Relaxed structures from a DFT study of an adlayer of BH on Ir(211)

They can include metastable forms and reference structures, such as a clean host or a free molecule. Learned potentials proposed many of the starting structures, and made any amorphous part.

A slab (B24H24Ir72), relaxed in rev-vdW-DF2 with the first 36 atoms held:
120
Lattice="10.5678 0 0 -2.1136 10.3543 0 0 0 25" pbc="T T F"
Ir 9.511 0.863 6
Ir 7.397 2.589 6
Ir 5.284 4.314 6
Ir 3.17 6.04 6
Ir 1.057 7.766 6
Ir -1.057 9.492 6
Ir 3.523 0 6.788
Ir 1.409 1.726 6.788
Ir -0.705 3.451 6.788
Ir 7.75 5.177 6.788
Ir 5.636 6.903 6.788
Ir 3.523 8.629 6.788
Ir 5.988 0.863 7.575
Ir 3.875 2.589 7.575
Ir 1.761 4.314 7.575
Ir -0.352 6.04 7.575
Ir 8.102 7.766 7.575
Ir 5.988 9.492 7.575
Ir 0 0 8.363
Ir 8.454 1.726 8.363
Ir 6.341 3.451 8.363
Ir 4.227 5.177 8.363
Ir 2.114 6.903 8.363
Ir 0 8.629 8.363
Ir 2.466 0.863 9.151
Ir 0.352 2.589 9.151
Ir 8.806 4.314 9.151
Ir 6.693 6.04 9.151
Ir 4.579 7.766 9.151
Ir 2.466 9.492 9.151
Ir 7.045 0 9.938
Ir 4.932 1.726 9.938
Ir 2.818 3.451 9.938
Ir 0.705 5.177 9.938
Ir -1.409 6.903 9.938
Ir 7.045 8.629 9.938
Ir 9.489 0.867 10.684
Ir 7.388 2.583 10.723
Ir 5.273 4.311 10.738
Ir 3.175 6.028 10.683
Ir 1.057 7.764 10.666
Ir -1.061 9.494 10.663
Ir 3.509 0.002 11.503
Ir 1.404 1.701 11.476
Ir 9.852 3.453 11.46
Ir 7.742 5.167 11.491
Ir 5.616 6.895 11.499
Ir 3.515 8.606 11.503
Ir -0.35 6.051 12.243
Ir 8.095 7.771 12.231
Ir 5.983 9.488 12.242
Ir 5.979 0.865 12.284
Ir 3.87 2.581 12.263
Ir 1.771 4.316 12.265
Ir 10.55 0.006 13.082
Ir -0.044 8.589 13.08
Ir 2.112 6.873 13.153
Ir 8.461 1.758 13.27
Ir 6.354 3.45 13.334
Ir 4.215 5.165 13.332
Ir 0.433 2.592 13.8
Ir 8.901 4.417 13.89
Ir 6.785 6.102 13.916
Ir 2.431 9.413 13.94
Ir 4.624 7.799 13.96
Ir 2.393 0.752 14.111
B 9.204 0.411 14.707
B 1.09 7.895 14.664
B -1.052 9.513 14.689
B 4.878 3.79 14.821
Ir 0.747 5.075 14.793
B 2.771 5.682 14.828
Ir 4.9 1.619 14.915
B 7.023 2.107 14.87
Ir 7.268 8.576 14.856
Ir 4.94 10.314 14.87
Ir 2.755 3.403 14.985
B 9.373 2.748 15.056
B 7.216 4.468 15.106
B 5.07 6.156 15.113
Ir -1.145 6.949 15.153
B 1.265 1.867 15.555
B 3.6 8.787 15.589
B 1.622 10.316 15.646
H 9.585 0.774 15.903
B 9.469 4.965 15.89
B 7.382 6.713 15.882
H 1.405 8.147 15.933
B 5.418 8.469 15.944
H 5.261 4.154 16.02
H 3.009 6.276 16.044
H -0.902 9.765 15.999
B 3.084 1.612 16.148
H 7.293 2.436 16.109
H 9.242 2.567 16.228
B -1.698 8.73 16.157
B 6.626 10.131 16.238
B 6.471 1.376 16.345
H 7.084 4.288 16.279
H 4.929 5.957 16.284
B 0.699 7.156 16.345
B 4.399 3.2 16.355
B 1.809 5.926 16.441
H 0.721 1.533 16.571
B 1.532 4.144 16.561
H 3.174 8.455 16.659
H 1.43 9.795 16.71
H 9.258 4.616 17.011
H 7.095 6.433 17.006
H 5.339 8.084 17.073
B -0.896 7.469 17.189
H 2.88 1.453 17.316
H 2.125 5.162 17.397
H -1.544 8.713 17.442
H 6.696 10.271 17.424
H 6.477 1.36 17.538
H 4.514 3.318 17.54
H 1.006 3.572 17.469
H 0.354 7.857 17.461
H -1.28 6.881 18.151

A slab (B26H26Ir72), relaxed in rev-vdW-DF2 with the first 36 atoms held:
124
Lattice="10.5678 0 0 -2.1136 10.3543 0 0 0 25" pbc="T T F"
Ir 9.511 0.863 6
Ir 7.397 2.589 6
Ir 5.284 4.314 6
Ir 3.17 6.04 6
Ir 1.057 7.766 6
Ir -1.057 9.492 6
Ir 3.523 0 6.788
Ir 1.409 1.726 6.788
Ir -0.705 3.451 6.788
Ir 7.75 5.177 6.788
Ir 5.636 6.903 6.788
Ir 3.523 8.629 6.788
Ir 5.988 0.863 7.575
Ir 3.875 2.589 7.575
Ir 1.761 4.314 7.575
Ir -0.352 6.04 7.575
Ir 8.102 7.766 7.575
Ir 5.988 9.492 7.575
Ir 0 0 8.363
Ir 8.454 1.726 8.363
Ir 6.341 3.451 8.363
Ir 4.227 5.177 8.363
Ir 2.114 6.903 8.363
Ir 0 8.629 8.363
Ir 2.466 0.863 9.151
Ir 0.352 2.589 9.151
Ir 8.806 4.314 9.151
Ir 6.693 6.04 9.151
Ir 4.579 7.766 9.151
Ir 2.466 9.492 9.151
Ir 7.045 0 9.938
Ir 4.932 1.726 9.938
Ir 2.818 3.451 9.938
Ir 0.705 5.177 9.938
Ir -1.409 6.903 9.938
Ir 7.045 8.629 9.938
Ir 9.488 0.862 10.683
Ir 7.389 2.582 10.721
Ir 5.276 4.31 10.739
Ir 3.177 6.03 10.688
Ir 1.059 7.762 10.667
Ir -1.05 9.49 10.656
Ir 9.837 3.451 11.446
Ir 1.405 1.71 11.454
Ir 7.74 5.157 11.488
Ir 5.621 6.9 11.499
Ir 3.502 8.615 11.526
Ir 1.407 10.35 11.529
Ir 8.104 7.767 12.224
Ir 5.973 9.491 12.246
Ir 5.977 0.872 12.27
Ir 3.881 2.58 12.28
Ir 1.763 4.319 12.255
Ir -0.347 6.053 12.252
Ir 8.429 10.35 13.039
Ir -0.018 8.588 13.079
Ir 2.125 6.91 13.17
Ir 8.411 1.688 13.314
Ir 4.217 5.171 13.315
Ir 6.333 3.391 13.396
Ir 0.395 2.593 13.756
Ir 8.874 4.394 13.87
Ir 6.789 6.082 13.905
Ir 2.352 0.768 13.983
Ir 4.652 7.816 13.967
Ir 2.498 9.481 14.019
B 9.348 0.409 14.73
Ir 0.732 5.06 14.745
B 1.147 7.988 14.675
B -0.988 9.534 14.662
B 4.851 3.799 14.83
B 2.753 5.669 14.794
Ir 7.379 8.537 14.83
Ir 4.693 1.625 14.934
B 6.869 1.978 14.963
B 9.33 2.725 15.024
Ir 2.72 3.408 14.961
B 7.206 4.446 15.107
B 5.067 6.138 15.087
Ir 5.172 10.269 15.074
Ir -1.105 6.913 15.152
B 1.213 1.886 15.493
B 3.637 8.78 15.701
H 9.829 0.742 15.917
B 9.48 4.929 15.873
B 7.442 6.662 15.863
B 5.564 8.229 15.898
B 2.89 1.445 15.994
H 5.249 4.163 16.029
H 3.014 6.236 16.006
H 1.351 8.256 15.955
H -0.774 9.731 15.975
H 7.106 2.567 16.131
B -1.602 8.716 16.137
H 9.22 2.537 16.189
B 2.507 10.146 16.225
H 7.082 4.281 16.284
H 4.911 5.94 16.256
B 0.726 7.183 16.328
B 6.95 10.067 16.28
B 4.302 3.315 16.367
B 1.804 5.926 16.386
H 0.66 1.603 16.516
B 1.5 4.149 16.536
H 3.361 8.022 16.602
B 7.083 1.392 16.71
H 1.569 9.736 16.858
H 9.264 4.574 16.99
H 7.159 6.374 16.985
H 5.505 7.893 17.037
B 4.119 10.203 17.017
H 2.711 1.2 17.148
B 5.298 1.224 17.057
B -0.859 7.444 17.184
H 2.095 5.167 17.357
H -1.449 8.701 17.428
H 7.937 1.636 17.516
H 0.979 3.586 17.452
H 4.275 3.563 17.531
H 0.399 7.808 17.478
H 7.05 10.098 17.466
H 4.483 9.678 18.028
H 4.818 1.562 18.095
H -1.257 6.863 18.145

A slab (B26H26Ir72), relaxed in rev-vdW-DF2 with the first 36 atoms held:
124
Lattice="10.5678 0 0 -2.1136 10.3543 0 0 0 25" pbc="T T F"
Ir 9.511 0.863 6
Ir 7.397 2.589 6
Ir 5.284 4.314 6
Ir 3.17 6.04 6
Ir 1.057 7.766 6
Ir -1.057 9.492 6
Ir 3.523 0 6.788
Ir 1.409 1.726 6.788
Ir -0.705 3.451 6.788
Ir 7.75 5.177 6.788
Ir 5.636 6.903 6.788
Ir 3.523 8.629 6.788
Ir 5.988 0.863 7.575
Ir 3.875 2.589 7.575
Ir 1.761 4.314 7.575
Ir -0.352 6.04 7.575
Ir 8.102 7.766 7.575
Ir 5.988 9.492 7.575
Ir 0 0 8.363
Ir 8.454 1.726 8.363
Ir 6.341 3.451 8.363
Ir 4.227 5.177 8.363
Ir 2.114 6.903 8.363
Ir 0 8.629 8.363
Ir 2.466 0.863 9.151
Ir 0.352 2.589 9.151
Ir 8.806 4.314 9.151
Ir 6.693 6.04 9.151
Ir 4.579 7.766 9.151
Ir 2.466 9.492 9.151
Ir 7.045 0 9.938
Ir 4.932 1.726 9.938
Ir 2.818 3.451 9.938
Ir 0.705 5.177 9.938
Ir -1.409 6.903 9.938
Ir 7.045 8.629 9.938
Ir 9.488 0.862 10.683
Ir 7.389 2.582 10.722
Ir 5.276 4.31 10.739
Ir 3.177 6.03 10.687
Ir 1.059 7.762 10.667
Ir -1.051 9.49 10.656
Ir 9.837 3.451 11.446
Ir 1.405 1.71 11.454
Ir 7.74 5.157 11.488
Ir 5.621 6.9 11.499
Ir 3.502 8.615 11.527
Ir 1.407 10.35 11.529
Ir 8.104 7.767 12.224
Ir 5.972 9.491 12.246
Ir 5.977 0.872 12.27
Ir 3.881 2.579 12.28
Ir 1.763 4.319 12.255
Ir -0.348 6.053 12.252
Ir 8.429 10.35 13.039
Ir -0.018 8.588 13.079
Ir 2.125 6.91 13.169
Ir 8.411 1.688 13.314
Ir 4.217 5.17 13.315
Ir 6.332 3.39 13.396
Ir 0.394 2.593 13.756
Ir 8.873 4.394 13.87
Ir 6.788 6.082 13.905
Ir 2.352 0.768 13.984
Ir 4.651 7.816 13.967
Ir 2.496 9.48 14.019
B 9.348 0.408 14.729
Ir 0.732 5.061 14.745
B 1.145 7.986 14.675
B -0.989 9.534 14.662
B 4.85 3.799 14.831
B 2.753 5.669 14.794
Ir 7.379 8.536 14.829
Ir 4.692 1.625 14.934
B 6.868 1.977 14.963
B 9.329 2.725 15.025
Ir 2.72 3.408 14.961
B 7.205 4.445 15.107
B 5.066 6.138 15.088
Ir 5.171 10.268 15.073
Ir -1.106 6.913 15.151
B 1.212 1.885 15.494
B 3.635 8.78 15.701
H 9.828 0.741 15.917
B 9.479 4.928 15.872
B 7.441 6.662 15.863
B 5.566 8.228 15.897
B 2.889 1.447 15.996
H 5.249 4.16 16.03
H 3.014 6.235 16.006
H 1.352 8.254 15.954
H -0.775 9.73 15.974
H 7.107 2.565 16.13
B -1.603 8.716 16.137
H 9.219 2.537 16.19
B 2.506 10.145 16.225
H 7.081 4.281 16.285
H 4.911 5.939 16.257
B 0.725 7.182 16.327
B 6.95 10.066 16.278
B 4.3 3.315 16.368
B 1.804 5.925 16.387
H 0.659 1.602 16.517
B 1.499 4.148 16.537
H 3.361 8.018 16.599
B 7.081 1.389 16.71
H 1.568 9.735 16.858
H 9.264 4.574 16.99
H 7.159 6.374 16.985
H 5.506 7.893 17.036
B 4.117 10.199 17.015
H 2.711 1.201 17.148
B 5.298 1.222 17.056
B -0.86 7.443 17.183
H 2.095 5.167 17.358
H -1.45 8.7 17.428
H 7.935 1.633 17.516
H 0.979 3.584 17.452
H 4.275 3.562 17.532
H 0.398 7.807 17.477
H 7.049 10.097 17.465
H 4.482 9.676 18.027
H 4.818 1.561 18.094
H -1.258 6.862 18.145

A slab (B26H26Ir72), relaxed in rev-vdW-DF2 with the first 36 atoms held:
124
Lattice="10.5678 0 0 -2.1136 10.3543 0 0 0 25" pbc="T T F"
Ir 9.511 0.863 6
Ir 7.397 2.589 6
Ir 5.284 4.314 6
Ir 3.17 6.04 6
Ir 1.057 7.766 6
Ir -1.057 9.492 6
Ir 3.523 0 6.788
Ir 1.409 1.726 6.788
Ir -0.705 3.451 6.788
Ir 7.75 5.177 6.788
Ir 5.636 6.903 6.788
Ir 3.523 8.629 6.788
Ir 5.988 0.863 7.575
Ir 3.875 2.589 7.575
Ir 1.761 4.314 7.575
Ir -0.352 6.04 7.575
Ir 8.102 7.766 7.575
Ir 5.988 9.492 7.575
Ir 0 0 8.363
Ir 8.454 1.726 8.363
Ir 6.341 3.451 8.363
Ir 4.227 5.177 8.363
Ir 2.114 6.903 8.363
Ir 0 8.629 8.363
Ir 2.466 0.863 9.151
Ir 0.352 2.589 9.151
Ir 8.806 4.314 9.151
Ir 6.693 6.04 9.151
Ir 4.579 7.766 9.151
Ir 2.466 9.492 9.151
Ir 7.045 0 9.938
Ir 4.932 1.726 9.938
Ir 2.818 3.451 9.938
Ir 0.705 5.177 9.938
Ir -1.409 6.903 9.938
Ir 7.045 8.629 9.938
Ir 9.489 0.86 10.688
Ir 7.387 2.58 10.723
Ir 5.275 4.307 10.741
Ir 3.178 6.029 10.691
Ir 1.058 7.764 10.678
Ir -1.045 9.49 10.667
Ir 9.841 3.451 11.441
Ir 1.405 1.709 11.455
Ir 7.742 5.162 11.48
Ir 5.625 6.901 11.501
Ir 3.502 8.613 11.531
Ir 1.406 10.347 11.536
Ir -0.347 6.058 12.243
Ir 8.115 7.775 12.221
Ir 5.972 9.49 12.248
Ir 5.974 0.865 12.268
Ir 3.872 2.575 12.28
Ir 1.757 4.315 12.257
Ir 8.425 10.353 13.042
Ir -0.004 8.599 13.105
Ir 2.124 6.923 13.175
Ir 8.404 1.686 13.306
Ir 4.21 5.18 13.306
Ir 6.308 3.381 13.368
Ir 0.388 2.587 13.763
Ir 8.84 4.371 13.833
Ir 6.782 6.088 13.9
Ir 2.338 0.759 14.001
Ir 4.65 7.819 13.98
Ir 2.498 9.493 14.011
B 9.374 0.46 14.745
Ir 0.721 5.081 14.711
B -1.014 9.507 14.742
B 4.83 3.807 14.816
B 2.756 5.675 14.789
B 1.152 7.94 14.752
Ir 7.426 8.578 14.849
Ir 4.673 1.643 14.915
B 6.849 1.943 14.927
B 9.326 2.744 15.027
Ir 2.698 3.424 14.956
B 7.159 4.41 15.055
B 5.066 6.143 15.092
Ir -1.012 7.037 15.14
Ir 5.204 10.244 15.058
B 1.212 1.906 15.512
B 9.476 5.024 15.701
B 7.544 6.71 15.729
B 3.641 8.8 15.706
H 9.836 0.781 15.94
B 5.609 8.216 15.904
B 2.891 1.463 16.005
H 5.222 4.17 16.013
H 3.012 6.245 15.978
H 1.402 8.342 15.959
H -0.732 9.781 16.006
H 7.112 2.544 16.08
H 9.219 2.604 16.204
H 7.038 4.241 16.233
B 2.517 10.179 16.212
H 4.921 5.936 16.264
B 1.78 5.982 16.341
B -1.535 8.763 16.272
B 6.954 10.099 16.284
B 4.281 3.32 16.356
H 0.662 1.634 16.538
B 1.483 4.206 16.532
B 0.79 7.317 16.469
H 3.377 8.034 16.601
B 7.096 1.385 16.68
H 1.58 9.798 16.848
H 9.016 4.78 16.918
B 8.806 6.138 16.93
B 5.322 1.242 17.032
H 7.427 6.215 16.95
H 5.532 7.864 17.041
B 4.127 10.205 16.993
H 2.72 1.232 17.161
H 2.083 5.197 17.312
H 0.927 3.651 17.435
H 7.946 1.647 17.484
H 4.261 3.572 17.519
H 0.523 7.882 17.495
H -1.571 8.868 17.458
H 7.042 10.113 17.468
H 9.1 6.435 18.046
H 4.485 9.697 18.015
H 4.86 1.59 18.075

A slab (B26H26Ir72), relaxed in rev-vdW-DF2 with the first 36 atoms held:
124
Lattice="10.5678 0 0 -2.1136 10.3543 0 0 0 25" pbc="T T F"
Ir 9.511 0.863 6
Ir 7.397 2.589 6
Ir 5.284 4.314 6
Ir 3.17 6.04 6
Ir 1.057 7.766 6
Ir -1.057 9.492 6
Ir 3.523 0 6.788
Ir 1.409 1.726 6.788
Ir -0.705 3.451 6.788
Ir 7.75 5.177 6.788
Ir 5.636 6.903 6.788
Ir 3.523 8.629 6.788
Ir 5.988 0.863 7.575
Ir 3.875 2.589 7.575
Ir 1.761 4.314 7.575
Ir -0.352 6.04 7.575
Ir 8.102 7.766 7.575
Ir 5.988 9.492 7.575
Ir 0 0 8.363
Ir 8.454 1.726 8.363
Ir 6.341 3.451 8.363
Ir 4.227 5.177 8.363
Ir 2.114 6.903 8.363
Ir 0 8.629 8.363
Ir 2.466 0.863 9.151
Ir 0.352 2.589 9.151
Ir 8.806 4.314 9.151
Ir 6.693 6.04 9.151
Ir 4.579 7.766 9.151
Ir 2.466 9.492 9.151
Ir 7.045 0 9.938
Ir 4.932 1.726 9.938
Ir 2.818 3.451 9.938
Ir 0.705 5.177 9.938
Ir -1.409 6.903 9.938
Ir 7.045 8.629 9.938
Ir 9.491 0.859 10.691
Ir 7.384 2.573 10.731
Ir 5.282 4.301 10.736
Ir 3.175 6.03 10.697
Ir 1.062 7.764 10.661
Ir -1.045 9.482 10.665
Ir 1.395 1.712 11.484
Ir 9.846 3.431 11.468
Ir 7.739 5.162 11.475
Ir 5.625 6.896 11.493
Ir 3.508 8.625 11.506
Ir 1.404 10.352 11.523
Ir 1.757 4.306 12.23
Ir -0.33 6.059 12.231
Ir 8.113 7.765 12.246
Ir 5.98 9.488 12.242
Ir 5.97 0.847 12.265
Ir 3.869 2.575 12.279
Ir 2.167 6.949 13.148
Ir 0.062 8.621 13.081
Ir 8.448 10.329 13.086
Ir 8.381 1.669 13.324
Ir 4.226 5.146 13.29
Ir 6.316 3.359 13.407
Ir 0.335 2.608 13.871
Ir 8.837 4.396 13.854
Ir 6.779 6.082 13.886
Ir 4.613 7.816 13.927
Ir 2.498 9.53 13.947
Ir 2.385 0.775 13.971
B 9.335 0.396 14.684
Ir 0.699 5.207 14.661
B -1.038 9.409 14.662
B 4.865 3.818 14.848
B 2.798 5.717 14.753
B 0.853 7.471 14.751
Ir -1.243 7.033 14.94
Ir 7.17 8.548 14.925
Ir 4.709 1.645 14.972
B 6.867 1.977 15.024
B 9.186 2.746 15.039
Ir 2.715 3.455 14.97
B 7.187 4.427 15.098
B 5.059 6.133 15.053
Ir 5.094 10.262 15.127
B 1.255 1.77 15.535
B 3.513 8.74 15.664
B 9.451 5.14 15.829
H 9.791 0.795 15.871
B 7.443 6.618 15.865
H 1.271 7.905 15.946
B 5.349 8.138 15.918
H -0.842 9.834 15.905
B 2.932 1.446 16.027
B 0.783 3.558 15.957
H 5.231 4.195 16.047
H 3.016 6.137 15.97
H 7.076 2.526 16.227
H 9.08 2.574 16.208
H 4.923 5.94 16.223
B 2.449 10.124 16.203
B 6.886 10.173 16.246
H 7.073 4.266 16.275
B 2.168 5.114 16.25
B 4.309 3.316 16.377
B -1.242 8.691 16.383
H 0.721 1.306 16.505
B 0.129 7.493 16.509
H 3.184 7.955 16.527
B 7.046 1.336 16.79
H 1.471 9.725 16.766
H 9.23 4.788 16.945
H 7.16 6.292 16.973
B 5.248 1.179 17.102
H 0.424 3.403 17.083
H 5.299 7.795 17.052
H -0.129 8.647 17.118
B 7.805 8.849 17.056
B 4.032 10.145 17.053
H 2.756 1.261 17.192
H 2.16 5.233 17.438
H 0.429 6.807 17.436
H 7.323 10.161 17.437
H 4.28 3.546 17.543
H 7.889 1.57 17.62
H 7.329 8.288 17.996
H 4.767 1.538 18.131
H 4.379 9.588 18.052
